Relaxed structures from a DFT study of SiF2 adsorbed on bare CoSi2(111), ending in a Si-Co-Si trilayer

They can include metastable forms and reference structures, such as a clean host or a free molecule. Learned potentials proposed many of the starting structures, and made any amorphous part.

A slab (Co27F2Si55), relaxed in r2SCAN+rVV10 with the first 27 atoms held:
84
Lattice="11.2586 0 0 -5.6293 9.7502 0 0 0 25" pbc="T T F"
Si 0 0 5
Si 3.753 0 5
Si 7.506 0 5
Si -1.876 3.25 5
Si 1.876 3.25 5
Si 5.629 3.25 5
Si -3.753 6.5 5
Si 0 6.5 5
Si 3.753 6.5 5
Co 0 2.167 5.766
Co 3.753 2.167 5.766
Co 7.506 2.167 5.766
Co -1.876 5.417 5.766
Co 1.876 5.417 5.766
Co 5.629 5.417 5.766
Co -3.753 8.667 5.766
Co 0 8.667 5.766
Co 3.753 8.667 5.766
Si 1.876 1.083 6.532
Si 5.629 1.083 6.532
Si 9.382 1.083 6.532
Si 0 4.333 6.532
Si 3.753 4.333 6.532
Si 7.506 4.333 6.532
Si -1.876 7.583 6.532
Si 1.876 7.583 6.532
Si 5.629 7.583 6.532
Si -0.009 2.153 8.049
Si 3.768 2.154 8.049
Si 7.51 2.162 8.031
Si -1.874 5.415 8.039
Si 1.88 5.431 8.044
Si 5.634 5.415 8.039
Si -3.75 8.657 8.035
Si 0.005 8.665 8.034
Si 3.754 8.665 8.034
Co 1.881 1.068 8.837
Co 0.005 4.333 8.832
Co 3.756 4.333 8.833
Co 7.51 4.327 8.841
Co -1.871 7.582 8.837
Co 5.631 7.582 8.838
Co 5.651 1.072 8.867
Co 9.369 1.072 8.868
Co 1.88 7.597 8.857
Si -1.87 3.248 9.62
Si 1.88 3.241 9.611
Si 5.631 3.247 9.621
Si -3.749 6.502 9.622
Si 0.004 6.499 9.634
Si 3.756 6.499 9.635
Si -1.868 9.746 9.64
Si 5.629 9.746 9.64
Si 1.881 9.743 9.678
Si 1.884 1.063 11.132
Si 0.012 4.327 11.124
Si 3.757 4.327 11.125
Si 7.514 4.357 11.124
Si -1.877 7.567 11.123
Si 1.884 7.576 11.147
Si 5.646 7.566 11.124
Si 5.667 1.065 11.167
Si 9.359 1.063 11.168
Co -1.865 3.247 11.905
Co 1.882 3.239 11.902
Co 5.631 3.247 11.906
Co -3.747 6.497 11.923
Co 0.012 6.487 11.931
Co 3.753 6.487 11.933
Co -1.861 9.74 11.937
Co 5.626 9.74 11.936
Co 1.881 9.694 12.124
Si 0.018 2.163 12.559
Si 3.741 2.164 12.56
Si 7.513 2.275 12.609
Si -1.871 5.418 12.578
Si 1.88 5.391 12.584
Si 5.632 5.418 12.58
Si -0.046 8.61 12.59
Si 3.807 8.612 12.59
Si -3.749 8.663 12.596
Si 7.505 0.494 14.214
F 6.27 0.494 15.208
F 8.733 0.489 15.217

A slab (Co27F2Si55), relaxed in r2SCAN+rVV10 with the first 27 atoms held:
84
Lattice="11.2586 0 0 -5.6293 9.7502 0 0 0 25" pbc="T T F"
Si 0 0 5
Si 3.753 0 5
Si 7.506 0 5
Si -1.876 3.25 5
Si 1.876 3.25 5
Si 5.629 3.25 5
Si -3.753 6.5 5
Si 0 6.5 5
Si 3.753 6.5 5
Co 0 2.167 5.766
Co 3.753 2.167 5.766
Co 7.506 2.167 5.766
Co -1.876 5.417 5.766
Co 1.876 5.417 5.766
Co 5.629 5.417 5.766
Co -3.753 8.667 5.766
Co 0 8.667 5.766
Co 3.753 8.667 5.766
Si 1.876 1.083 6.532
Si 5.629 1.083 6.532
Si 9.382 1.083 6.532
Si 0 4.333 6.532
Si 3.753 4.333 6.532
Si 7.506 4.333 6.532
Si -1.876 7.583 6.532
Si 1.876 7.583 6.532
Si 5.629 7.583 6.532
Si 0.007 2.18 8.049
Si 3.762 2.167 8.035
Si 7.508 2.164 8.038
Si -1.871 5.415 8.031
Si 1.879 5.416 8.034
Si 5.633 5.413 8.039
Si -3.734 8.659 8.049
Si 0.004 8.662 8.034
Si 3.742 8.656 8.045
Co 1.891 1.086 8.837
Co 5.633 1.078 8.838
Co 9.384 1.079 8.832
Co 3.755 4.332 8.838
Co 7.514 4.332 8.841
Co 5.631 7.58 8.833
Co 0.003 4.35 8.868
Co -1.856 7.57 8.867
Co 1.866 7.573 8.857
Si 0.009 0.001 9.612
Si -1.872 3.245 9.622
Si 5.63 3.245 9.622
Si 1.88 3.251 9.639
Si -3.75 6.499 9.621
Si 3.755 6.497 9.634
Si -1.869 9.744 9.64
Si 1.879 9.746 9.634
Si 0.008 6.499 9.678
Si 1.897 1.086 11.132
Si 5.643 1.091 11.123
Si 9.393 1.076 11.125
Si 3.775 4.327 11.124
Si 7.49 4.314 11.124
Si 1.885 7.579 11.147
Si 5.637 7.582 11.125
Si 0.005 4.362 11.167
Si -1.842 7.559 11.167
Co 0.012 -0.001 11.902
Co -1.869 3.242 11.907
Co 5.635 3.245 11.923
Co 1.883 3.256 11.936
Co -3.749 6.499 11.907
Co 3.763 6.505 11.932
Co -1.861 9.74 11.938
Co 1.893 9.745 11.932
Co 0.049 6.523 12.126
Si 0.012 2.151 12.559
Si 3.757 2.165 12.596
Si 7.507 2.161 12.579
Si -1.967 5.357 12.611
Si 1.95 5.396 12.59
Si 5.629 5.413 12.58
Si -3.757 8.678 12.56
Si 0.025 8.734 12.591
Si 3.777 8.675 12.584
Si -0.424 6.253 14.216
F 0.196 5.191 15.216
F -1.039 7.321 15.214

A slab (Co27F2Si55), relaxed in rev-vdW-DF2 with the first 27 atoms held:
84
Lattice="11.3464 0 0 -5.6732 9.8263 0 0 0 25.195" pbc="T T F"
Si 0 0 5.039
Si 3.782 0 5.039
Si 7.564 0 5.039
Si -1.891 3.275 5.039
Si 1.891 3.275 5.039
Si 5.673 3.275 5.039
Si -3.782 6.551 5.039
Si 0 6.551 5.039
Si 3.782 6.551 5.039
Co 0 2.184 5.811
Co 3.782 2.184 5.811
Co 7.565 2.184 5.811
Co -1.891 5.459 5.811
Co 1.891 5.459 5.811
Co 5.673 5.459 5.811
Co -3.782 8.735 5.811
Co 0 8.735 5.811
Co 3.782 8.735 5.811
Si 1.891 1.091 6.583
Si 5.673 1.091 6.583
Si 9.455 1.091 6.583
Si 0 4.367 6.583
Si 3.782 4.367 6.583
Si 7.564 4.367 6.583
Si -1.891 7.642 6.583
Si 1.891 7.642 6.583
Si 5.673 7.642 6.583
Si -0.009 2.169 8.111
Si 3.797 2.17 8.111
Si 7.568 2.179 8.094
Si -1.887 5.458 8.099
Si 1.894 5.474 8.105
Si 5.675 5.458 8.1
Si -3.779 8.726 8.096
Si 0.005 8.732 8.096
Si 3.783 8.732 8.095
Co 1.895 1.077 8.909
Co 5.694 1.079 8.942
Co 9.442 1.079 8.942
Co 0.007 4.367 8.902
Co 3.783 4.367 8.903
Co 7.568 4.362 8.911
Co -1.885 7.641 8.91
Co 5.674 7.641 8.91
Co 1.895 7.655 8.93
Si -1.884 3.274 9.703
Si 1.895 3.265 9.703
Si 5.674 3.273 9.702
Si 0.004 6.549 9.722
Si 3.786 6.549 9.722
Si -3.779 6.555 9.708
Si -1.883 9.822 9.73
Si 5.674 9.822 9.729
Si 1.895 9.818 9.765
Si 1.898 1.07 11.224
Si 0.011 4.358 11.214
Si 3.785 4.359 11.215
Si 7.572 4.396 11.211
Si -1.893 7.624 11.214
Si 1.898 7.635 11.243
Si 5.69 7.624 11.214
Si 5.715 1.069 11.265
Si 9.425 1.068 11.266
Co -1.883 3.271 12.003
Co 1.897 3.263 12.012
Co 5.676 3.271 12.004
Co -3.776 6.549 12.031
Co 0.012 6.534 12.036
Co 3.781 6.535 12.037
Co -1.876 9.817 12.044
Co 5.669 9.816 12.042
Co 1.894 9.762 12.242
Si 0.017 2.181 12.694
Si 3.771 2.181 12.696
Si 7.569 2.305 12.737
Si 1.894 5.43 12.72
Si -1.887 5.457 12.712
Si 5.676 5.458 12.712
Si -3.78 8.733 12.733
Si -0.056 8.67 12.724
Si 3.843 8.673 12.724
Si 7.558 0.498 14.341
F 6.308 0.502 15.347
F 8.8 0.493 15.355

A slab (Co27F2Si55), relaxed in vdW-DF2 with the first 27 atoms held:
84
Lattice="11.6053 0 0 -5.8027 10.0505 0 0 0 25.77" pbc="T T F"
Si 0 0 5.154
Si 3.869 0 5.154
Si 7.737 0 5.154
Si -1.934 3.35 5.154
Si 1.934 3.35 5.154
Si 5.802 3.35 5.154
Si -3.869 6.7 5.154
Si 0 6.7 5.154
Si 3.869 6.7 5.154
Co 0 2.234 5.944
Co 3.869 2.234 5.944
Co 7.737 2.234 5.944
Co -1.934 5.584 5.944
Co 1.934 5.584 5.944
Co 5.802 5.584 5.944
Co -3.869 8.934 5.944
Co 0 8.934 5.944
Co 3.869 8.934 5.944
Si 1.934 1.116 6.733
Si 5.802 1.116 6.733
Si 9.671 1.116 6.733
Si 0 4.466 6.733
Si 3.869 4.466 6.733
Si 7.737 4.466 6.733
Si -1.934 7.817 6.733
Si 1.934 7.817 6.733
Si 5.802 7.817 6.733
Si -0.009 2.216 8.293
Si 3.886 2.217 8.293
Si 7.741 2.23 8.276
Si -1.924 5.582 8.278
Si 1.938 5.603 8.283
Si 5.8 5.581 8.278
Si -3.864 8.923 8.275
Si 0.007 8.928 8.273
Si 3.87 8.928 8.274
Co 1.939 1.1 9.116
Co 0.014 4.466 9.107
Co 3.863 4.466 9.108
Co 7.741 4.466 9.114
Co -1.926 7.815 9.117
Co 1.939 7.832 9.142
Co 5.804 7.814 9.117
Co 5.827 1.101 9.157
Co 9.656 1.101 9.157
Si 1.939 3.337 9.947
Si -1.925 3.352 9.922
Si 5.802 3.351 9.921
Si -3.864 6.708 9.942
Si 0.006 6.695 9.961
Si 3.872 6.696 9.96
Si -5.799 10.046 9.968
Si -1.928 10.046 9.969
Si 1.94 10.04 10.02
Si 1.944 1.089 11.492
Si 5.864 1.081 11.545
Si 9.628 1.08 11.545
Si 0.014 4.451 11.479
Si 3.874 4.452 11.479
Si 7.747 4.51 11.468
Si -1.933 7.794 11.477
Si 1.943 7.808 11.512
Si 5.821 7.793 11.479
Co -1.929 3.341 12.263
Co 1.942 3.332 12.303
Co 5.814 3.341 12.263
Co -3.86 6.702 12.31
Co 0.017 6.676 12.32
Co 3.867 6.677 12.32
Co -1.913 10.037 12.328
Co 5.797 10.037 12.326
Co 1.94 9.959 12.575
Si 0.019 2.23 13.008
Si 3.855 2.23 13.009
Si 1.937 5.543 13.04
Si -1.93 5.578 13.023
Si 5.807 5.58 13.023
Si 3.945 8.857 13.05
Si 7.744 2.379 13.053
Si -3.865 8.938 13.054
Si -0.069 8.854 13.051
Si 7.739 0.591 14.688
F 6.476 0.614 15.704
F 8.998 0.61 15.708
